Relaxed structures: I41/amd Mg2NF(001) on R-3m Sr2NI(0001)

5 cells of Mg2NF(001) on 6 of Sr2NI(0001), with [100] along [11-20]; the film is strained by +0.1% and −3.7% in the plane and +1.8% along its normal. The learned potential PET-MAD placed the film on the substrate, for up to three pairs of terminations. DFT then relaxed up to 6 Å on each side of the interface, with the rest of the substrate held and the rest of the film rigid, and the same atoms of each slab alone.

The interface (40 F, 18 I, 80 Mg, 58 N and 36 Sr atoms), relaxed in r2SCAN+rVV10:
232
Lattice="-2.0014 3.4665 0 -18.0123 -10.3994 0 0 0 57.6" pbc="T T F"
I -14.044 -5.794 6.576
I -8.04 -2.328 6.576
I -2.035 1.138 6.576
Sr -12.067 -6.967 8.935
Sr -6.063 -3.501 8.935
Sr -0.059 -0.034 8.935
Sr -15.967 -6.909 9.006
Sr -9.963 -3.442 9.006
Sr -3.959 0.024 9.006
N -17.995 -8.078 10.275
N -14.03 -8.097 10.318
N -11.991 -4.611 10.275
N -8.026 -4.63 10.318
N -2.022 -1.164 10.318
N -5.987 -1.145 10.275
Sr -18.026 -5.787 11.59
Sr -13.996 -5.77 11.616
Sr -12.022 -2.32 11.59
Sr -7.992 -2.304 11.616
Sr -6.018 1.146 11.59
Sr -1.988 1.163 11.616
I -16.011 -6.933 14.129
I -12.008 -6.933 14.129
I -10.007 -3.466 14.129
I -6.004 -3.466 14.129
I -4.003 0 14.129
I 0 0 14.129
Sr -18.012 -8.088 16.671
Sr -14.01 -8.088 16.671
Sr -12.008 -4.622 16.671
Sr -8.005 -4.622 16.671
Sr -6.004 -1.156 16.671
Sr -2.001 -1.155 16.671
N -16.011 -9.244 17.985
N -14.01 -5.777 17.985
N -10.007 -5.777 17.985
N -8.005 -2.311 17.985
N -4.003 -2.311 17.985
N -2.001 1.155 17.985
Sr -16.011 -6.933 19.3
Sr -12.008 -6.933 19.3
Sr -10.007 -3.466 19.3
Sr -6.004 -3.466 19.3
Sr -4.003 0 19.3
Sr 0 0 19.3
I -18.012 -8.088 21.841
I -14.01 -8.088 21.841
I -12.008 -4.622 21.841
I -8.005 -4.622 21.841
I -6.004 -1.156 21.841
I -2.001 -1.155 21.841
Sr -17.999 -5.771 24.373
Sr -14.021 -5.787 24.354
Sr -12.002 -2.308 24.371
Sr -8.02 -2.318 24.366
Sr -3.99 -2.302 24.407
Sr -2.012 1.15 24.373
N -18.001 -10.393 25.667
N -16.026 -6.945 25.677
N -13.992 -3.459 25.652
N -10.025 -3.476 25.683
N -5.994 -3.458 25.686
N -4.021 -0.009 25.729
Sr -18.034 -8.102 26.963
Sr -12.055 -4.65 26.961
Sr -15.958 -4.597 27.012
Sr -7.984 -4.608 27.015
Sr -6.058 -1.184 26.992
Sr -1.943 -1.121 27.047
I -13.996 -5.781 29.375
I -8.054 -2.336 29.396
I -1.93 1.198 29.406
Mg -8.592 -2.45 32.507
Mg -1.386 1.71 32.509
F -14.786 -8.336 32.631
Mg -15.781 -6.599 32.579
F -11.204 -6.267 32.647
Mg -12.21 -4.537 32.602
F -7.599 -4.189 32.693
F -0.375 -0.018 32.686
F -3.988 -2.101 32.85
Mg -4.987 -0.367 32.754
N -17.588 -7.643 32.876
N -10.402 -3.494 32.882
N -6.8 -1.414 32.919
N -3.177 0.678 32.926
N -13.997 -5.568 32.952
Mg -16.595 -9.381 33.173
Mg -12.997 -7.302 33.222
Mg -9.392 -5.221 33.177
Mg -5.81 -3.153 33.205
Mg -2.165 -1.049 33.211
Mg -17.597 -7.647 35.008
Mg -13.998 -5.569 35.048
Mg -10.392 -3.488 35.012
Mg -6.816 -1.423 35.032
Mg -3.161 0.687 35.036
F -4.989 -0.369 35.222
F -15.801 -6.61 35.344
F -12.191 -4.526 35.334
F -8.6 -2.453 35.354
F -1.376 1.718 35.356
N -16.594 -9.38 35.454
N -12.995 -7.301 35.483
N -9.395 -5.223 35.457
N -5.794 -3.144 35.478
N -2.182 -1.059 35.481
Mg -7.596 -4.185 35.85
Mg -3.988 -2.102 35.83
Mg -14.797 -8.342 35.852
Mg -11.193 -6.261 35.851
Mg -0.38 -0.018 35.85
Mg -16.597 -9.38 37.611
Mg -12.995 -7.3 37.611
Mg -9.393 -5.22 37.611
Mg -5.79 -3.14 37.611
Mg -2.188 -1.061 37.611
N -14.796 -8.342 37.982
N -11.194 -6.262 37.982
N -7.591 -4.182 37.982
N -3.989 -2.102 37.982
N -0.386 -0.022 37.982
F -17.599 -7.647 38.066
F -13.996 -5.568 38.066
F -10.394 -3.488 38.066
F -6.792 -1.408 38.066
F -3.189 0.672 38.066
Mg -15.797 -6.608 38.398
Mg -12.194 -4.529 38.398
Mg -8.592 -2.449 38.398
Mg -4.99 -0.369 38.398
Mg -1.387 1.711 38.398
Mg -14.797 -8.341 40.146
Mg -11.195 -6.261 40.146
Mg -7.592 -4.181 40.146
Mg -3.99 -2.102 40.146
Mg -0.387 -0.022 40.146
F -16.598 -9.382 40.476
F -12.996 -7.302 40.476
F -9.393 -5.222 40.476
F -5.791 -3.143 40.476
F -2.188 -1.063 40.476
N -15.797 -6.608 40.562
N -12.195 -4.528 40.562
N -8.592 -2.448 40.562
N -4.99 -0.368 40.562
N -1.387 1.711 40.562
Mg -17.598 -7.648 40.933
Mg -13.995 -5.568 40.933
Mg -10.393 -3.489 40.933
Mg -6.79 -1.409 40.933
Mg -3.188 0.671 40.933
Mg -15.797 -6.607 42.692
Mg -12.194 -4.527 42.692
Mg -8.592 -2.447 42.692
Mg -4.989 -0.367 42.692
Mg -1.387 1.713 42.692
F -14.797 -8.341 43.148
N -17.598 -7.648 43.063
F -11.194 -6.261 43.148
N -13.995 -5.568 43.063
F -7.592 -4.181 43.148
N -10.393 -3.489 43.063
F -3.99 -2.101 43.148
N -6.79 -1.409 43.063
F -0.387 -0.021 43.148
N -3.188 0.671 43.063
Mg -16.598 -9.382 43.479
Mg -12.995 -7.302 43.479
Mg -9.393 -5.222 43.479
Mg -5.79 -3.142 43.479
Mg -2.188 -1.062 43.479
Mg -17.599 -7.648 45.227
Mg -13.997 -5.568 45.227
Mg -10.394 -3.488 45.227
Mg -6.792 -1.408 45.227
Mg -3.189 0.672 45.227
N -16.598 -9.381 45.643
N -12.995 -7.301 45.643
F -15.797 -6.609 45.557
N -9.393 -5.221 45.643
F -12.195 -4.529 45.557
N -5.79 -3.142 45.643
F -8.592 -2.449 45.557
N -2.188 -1.062 45.643
F -4.99 -0.369 45.557
F -1.388 1.711 45.557
Mg -14.796 -8.341 46.014
Mg -11.194 -6.262 46.014
Mg -7.591 -4.182 46.014
Mg -3.989 -2.102 46.014
Mg -0.386 -0.022 46.014
Mg -16.598 -9.381 47.757
Mg -12.995 -7.301 47.757
Mg -9.393 -5.221 47.757
Mg -5.79 -3.141 47.757
Mg -2.188 -1.061 47.757
N -14.797 -8.343 48.146
N -11.195 -6.263 48.146
N -7.592 -4.183 48.146
N -3.99 -2.103 48.146
N -0.387 -0.023 48.146
F -17.6 -7.648 48.23
F -13.998 -5.569 48.23
F -10.395 -3.489 48.23
F -6.793 -1.409 48.23
F -3.191 0.671 48.23
Mg -15.799 -6.61 48.587
Mg -12.196 -4.53 48.587
Mg -8.594 -2.45 48.587
Mg -4.991 -0.37 48.587
Mg -1.389 1.71 48.587
Mg -14.8 -8.344 50.434
Mg -11.197 -6.264 50.434
Mg -7.595 -4.184 50.434
Mg -3.993 -2.104 50.434
Mg -0.39 -0.024 50.434
N -15.799 -6.61 50.692
N -12.197 -4.53 50.692
N -8.595 -2.45 50.692
N -4.992 -0.37 50.692
N -1.39 1.71 50.692
F -16.601 -9.384 51.011
Mg -17.6 -7.65 51.036
F -12.998 -7.304 51.011
Mg -13.998 -5.57 51.036
F -9.396 -5.225 51.011
Mg -10.395 -3.49 51.036
F -5.794 -3.145 51.011
Mg -6.793 -1.41 51.036
F -2.191 -1.065 51.011
Mg -3.19 0.67 51.036

The strained slab of I41/amd Mg2NF(001) alone (40 F, 80 Mg and 40 N atoms), relaxed in r2SCAN+rVV10:
160
Lattice="-2.0014 3.4665 0 -18.0123 -10.3994 0 0 0 32" pbc="T T F"
Mg -15.795 -6.607 6.816
Mg -12.193 -4.527 6.816
Mg -8.59 -2.447 6.816
Mg -4.988 -0.367 6.816
Mg -1.385 1.713 6.816
F -14.795 -8.34 6.932
F -11.192 -6.26 6.932
F -7.59 -4.18 6.932
F -3.987 -2.1 6.932
F -0.385 -0.02 6.932
N -17.597 -7.647 7.101
N -13.994 -5.567 7.101
N -10.392 -3.487 7.101
N -6.789 -1.407 7.101
N -3.187 0.673 7.101
Mg -16.596 -9.38 7.389
Mg -12.993 -7.3 7.389
Mg -9.391 -5.22 7.389
Mg -5.788 -3.14 7.389
Mg -2.186 -1.06 7.389
Mg -17.596 -7.647 9.218
Mg -13.994 -5.567 9.218
Mg -10.391 -3.487 9.218
Mg -6.789 -1.407 9.218
Mg -3.186 0.673 9.218
F -15.795 -6.607 9.487
F -12.192 -4.527 9.487
F -8.59 -2.447 9.488
F -4.988 -0.367 9.487
F -1.385 1.713 9.487
N -16.596 -9.38 9.665
N -12.993 -7.3 9.665
N -9.391 -5.22 9.665
N -5.788 -3.14 9.665
N -2.186 -1.06 9.665
Mg -14.794 -8.34 10.038
Mg -11.192 -6.26 10.038
Mg -7.589 -4.18 10.038
Mg -3.987 -2.1 10.038
Mg -0.384 -0.02 10.038
Mg -16.596 -9.379 11.804
Mg -12.993 -7.299 11.804
Mg -9.391 -5.219 11.804
Mg -5.788 -3.139 11.804
Mg -2.186 -1.059 11.804
N -14.794 -8.34 12.175
N -11.192 -6.261 12.175
N -7.589 -4.181 12.175
N -3.987 -2.101 12.175
N -0.384 -0.021 12.175
F -17.597 -7.646 12.26
F -13.994 -5.567 12.26
F -10.392 -3.487 12.26
F -6.79 -1.407 12.26
F -3.187 0.673 12.26
Mg -15.795 -6.607 12.591
Mg -12.193 -4.527 12.591
Mg -8.59 -2.448 12.591
Mg -4.988 -0.368 12.591
Mg -1.385 1.712 12.591
Mg -14.795 -8.34 14.339
Mg -11.193 -6.26 14.339
Mg -7.59 -4.18 14.339
Mg -3.988 -2.1 14.339
Mg -0.385 -0.021 14.339
F -16.596 -9.381 14.669
F -12.994 -7.301 14.669
F -9.391 -5.221 14.669
F -5.789 -3.141 14.669
F -2.186 -1.062 14.669
N -15.795 -6.607 14.756
N -12.193 -4.527 14.756
N -8.59 -2.447 14.756
N -4.988 -0.367 14.756
N -1.385 1.713 14.756
Mg -17.596 -7.647 15.127
Mg -13.993 -5.567 15.127
Mg -10.391 -3.487 15.127
Mg -6.789 -1.407 15.127
Mg -3.186 0.672 15.127
Mg -15.795 -6.606 16.885
Mg -12.193 -4.526 16.885
Mg -8.59 -2.446 16.885
Mg -4.988 -0.366 16.885
Mg -1.385 1.714 16.885
F -14.795 -8.34 17.341
N -17.596 -7.647 17.256
F -11.193 -6.26 17.341
N -13.993 -5.567 17.256
F -7.59 -4.18 17.341
N -10.391 -3.487 17.256
F -3.988 -2.1 17.341
N -6.789 -1.407 17.256
F -0.385 -0.02 17.341
N -3.186 0.672 17.256
Mg -16.596 -9.38 17.672
Mg -12.993 -7.301 17.672
Mg -9.391 -5.221 17.672
Mg -5.788 -3.141 17.672
Mg -2.186 -1.061 17.672
Mg -17.597 -7.647 19.42
Mg -13.995 -5.567 19.42
Mg -10.392 -3.487 19.42
Mg -6.79 -1.407 19.42
Mg -3.187 0.673 19.42
N -16.596 -9.38 19.837
N -12.993 -7.3 19.837
F -15.796 -6.608 19.75
N -9.391 -5.22 19.837
F -12.193 -4.528 19.75
N -5.788 -3.141 19.837
F -8.591 -2.448 19.75
N -2.186 -1.061 19.837
F -4.988 -0.368 19.75
F -1.386 1.712 19.75
Mg -14.794 -8.34 20.208
Mg -11.192 -6.261 20.208
Mg -7.589 -4.181 20.208
Mg -3.987 -2.101 20.208
Mg -0.384 -0.021 20.208
Mg -16.596 -9.38 21.95
Mg -12.993 -7.3 21.95
Mg -9.391 -5.22 21.95
Mg -5.788 -3.14 21.95
Mg -2.186 -1.06 21.95
N -14.795 -8.342 22.339
N -11.193 -6.262 22.339
N -7.59 -4.182 22.339
N -3.988 -2.102 22.339
N -0.385 -0.022 22.339
F -17.598 -7.647 22.424
F -13.996 -5.567 22.424
F -10.394 -3.488 22.424
F -6.791 -1.408 22.424
F -3.189 0.672 22.424
Mg -15.797 -6.608 22.781
Mg -12.194 -4.529 22.781
Mg -8.592 -2.449 22.781
Mg -4.989 -0.369 22.781
Mg -1.387 1.711 22.781
Mg -14.798 -8.342 24.627
Mg -11.196 -6.263 24.627
Mg -7.593 -4.183 24.627
Mg -3.991 -2.103 24.627
Mg -0.388 -0.023 24.627
N -15.798 -6.609 24.886
N -12.195 -4.529 24.886
N -8.593 -2.449 24.886
N -4.99 -0.369 24.886
N -1.388 1.711 24.886
F -16.599 -9.383 25.204
Mg -17.598 -7.649 25.23
F -12.997 -7.303 25.204
Mg -13.996 -5.569 25.23
F -9.394 -5.223 25.204
Mg -10.393 -3.489 25.23
F -5.792 -3.144 25.204
Mg -6.791 -1.409 25.23
F -2.189 -1.064 25.204
Mg -3.188 0.671 25.23
